Relaxed crystal structures

Pr3Ni3Bi4 (I-43d), relaxed in r2SCAN:
{"group": "I-43d", "cell": {"a": 9.884}, "sites": [["Pr", "12a", 0.375, 0, 0.25], ["Ni", "12b", 0.875, 0, 0.25], ["Bi", "16c", 0.0744, 0.0744, 0.0744]]}

Pr3Pt3Bi4 (I-43d), relaxed in r2SCAN:
{"group": "I-43d", "cell": {"a": 10.169}, "sites": [["Pr", "12a", 0.375, 0, 0.25], ["Pt", "12b", 0.875, 0, 0.25], ["Bi", "16c", 0.0823, 0.0823, 0.0823]]}

La3Pt3Bi4 (I-43d), relaxed in r2SCAN:
{"group": "I-43d", "cell": {"a": 10.227}, "sites": [["La", "12a", 0.375, 0, 0.25], ["Pt", "12b", 0.875, 0, 0.25], ["Bi", "16c", 0.0839, 0.0839, 0.0839]]}

La3Pd3Bi4 (I-43d), relaxed in r2SCAN:
{"group": "I-43d", "cell": {"a": 10.221}, "sites": [["La", "12a", 0.375, 0, 0.25], ["Pd", "12b", 0.875, 0, 0.25], ["Bi", "16c", 0.0823, 0.0823, 0.0823]]}

Nd3Pt3Bi4 (I-43d), relaxed in r2SCAN:
{"group": "I-43d", "cell": {"a": 10.122}, "sites": [["Nd", "12a", 0.375, 0, 0.25], ["Pt", "12b", 0.875, 0, 0.25], ["Bi", "16c", 0.083, 0.083, 0.083]]}

Nd3Pt3Bi4 (R3m), relaxed in r2SCAN:
{"group": "R3m", "cell": {"a": 4.871, "c": 40.887}, "sites": [["Nd", "3a", 0, 0, 0.7143], ["Nd", "3a", 0, 0, 0.1474], ["Nd", "3a", 0, 0, 0.5759], ["Pt", "3a", 0, 0, 0.0773], ["Pt", "3a", 0, 0, 0.5042], ["Pt", "3a", 0, 0, 0.9328], ["Bi", "3a", 0, 0, 0.0037], ["Bi", "3a", 0, 0, 0.4308], ["Bi", "3a", 0, 0, 0.8618], ["Bi", "3a", 0, 0, 0.2915]]}

Nd3Pt3Bi4 (R3m), relaxed in r2SCAN:
{"group": "R3m", "cell": {"a": 4.81, "c": 41.898}, "sites": [["Nd", "3a", 0, 0, 0.3779], ["Nd", "3a", 0, 0, 0.1411], ["Nd", "3a", 0, 0, 0.9034], ["Pt", "3a", 0, 0, 0.0697], ["Pt", "3a", 0, 0, 0.8315], ["Pt", "3a", 0, 0, 0.5897], ["Bi", "3a", 0, 0, 0.0005], ["Bi", "3a", 0, 0, 0.7605], ["Bi", "3a", 0, 0, 0.5215], ["Bi", "3a", 0, 0, 0.2869]]}

Nd3Pd3Bi4 (I-43d), relaxed in r2SCAN:
{"group": "I-43d", "cell": {"a": 10.107}, "sites": [["Nd", "12a", 0.375, 0, 0.25], ["Pd", "12b", 0.875, 0, 0.25], ["Bi", "16c", 0.0817, 0.0817, 0.0817]]}

Sm3Pd3Bi4 (I-43d), relaxed in r2SCAN:
{"group": "I-43d", "cell": {"a": 10.035}, "sites": [["Sm", "12a", 0.375, 0, 0.25], ["Pd", "12b", 0.875, 0, 0.25], ["Bi", "16c", 0.0819, 0.0819, 0.0819]]}

Tb3Pd3Sb4 (I-43d), relaxed in r2SCAN:
{"group": "I-43d", "cell": {"a": 9.775}, "sites": [["Tb", "12a", 0.375, 0, 0.25], ["Pd", "12b", 0.875, 0, 0.25], ["Sb", "16c", 0.0765, 0.0765, 0.0765]]}

Sm3Pd3Sb4 (I-43d), relaxed in r2SCAN:
{"group": "I-43d", "cell": {"a": 9.856}, "sites": [["Sm", "12a", 0.375, 0, 0.25], ["Pd", "12b", 0.875, 0, 0.25], ["Sb", "16c", 0.0776, 0.0776, 0.0776]]}

Ce3Pd3Bi4 (I-43d), relaxed in r2SCAN:
{"group": "I-43d", "cell": {"a": 10.107}, "sites": [["Ce", "12a", 0.375, 0, 0.25], ["Pd", "12b", 0.875, 0, 0.25], ["Bi", "16c", 0.0833, 0.0833, 0.0833]]}

Nd3Pd3Bi4 (P-4m2), relaxed in r2SCAN:
{"group": "P-4m2", "cell": {"a": 4.774, "c": 23.296}, "sites": [["Nd", "2g", 0, 0.5, 0.9186], ["Nd", "2g", 0, 0.5, 0.227], ["Nd", "2g", 0, 0.5, 0.6133], ["Pd", "1a", 0, 0, 0], ["Pd", "1b", 0.5, 0.5, 0], ["Pd", "2e", 0, 0, 0.1572], ["Pd", "2f", 0.5, 0.5, 0.301], ["Bi", "2g", 0, 0.5, 0.0765], ["Bi", "2g", 0, 0.5, 0.7697], ["Bi", "2g", 0, 0.5, 0.37], ["Bi", "1c", 0.5, 0.5, 0.5], ["Bi", "1d", 0, 0, 0.5]]}

Nd3Pd3Bi4 (R3), relaxed in r2SCAN:
{"group": "R3", "cell": {"a": 12.703, "c": 11.772}, "sites": [["Nd", "9b", 0.1547, 0.4404, -0.0083], ["Nd", "9b", 0.8546, 0.5708, 0], ["Pd", "9b", 0.1419, 0.4263, 0.2464], ["Pd", "9b", 0.8512, 0.5627, 0.2504], ["Bi", "3a", 0, 0, -0.001], ["Bi", "3a", 0, 0, 0.4999], ["Bi", "9b", 0.1377, 0.4242, 0.4963], ["Bi", "9b", 0.8634, 0.5775, 0.4988]]}
